Relaxed crystal structures

SmBi2O4Br (P4/mmm), relaxed in r2SCAN:
{"group": "P4/mmm", "cell": {"a": 3.919, "c": 9.304}, "sites": [["Sm", "1a", 0, 0, 0], ["Bi", "2h", 0.5, 0.5, 0.2703], ["O", "4i", 0, 0.5, 0.1538], ["Br", "1b", 0, 0, 0.5]]}

NdBi2O4I (P4/mmm), relaxed in r2SCAN:
{"group": "P4/mmm", "cell": {"a": 3.978, "c": 9.744}, "sites": [["Nd", "1a", 0, 0, 0], ["Bi", "2h", 0.5, 0.5, 0.2587], ["O", "4i", 0, 0.5, 0.1499], ["I", "1b", 0, 0, 0.5]]}
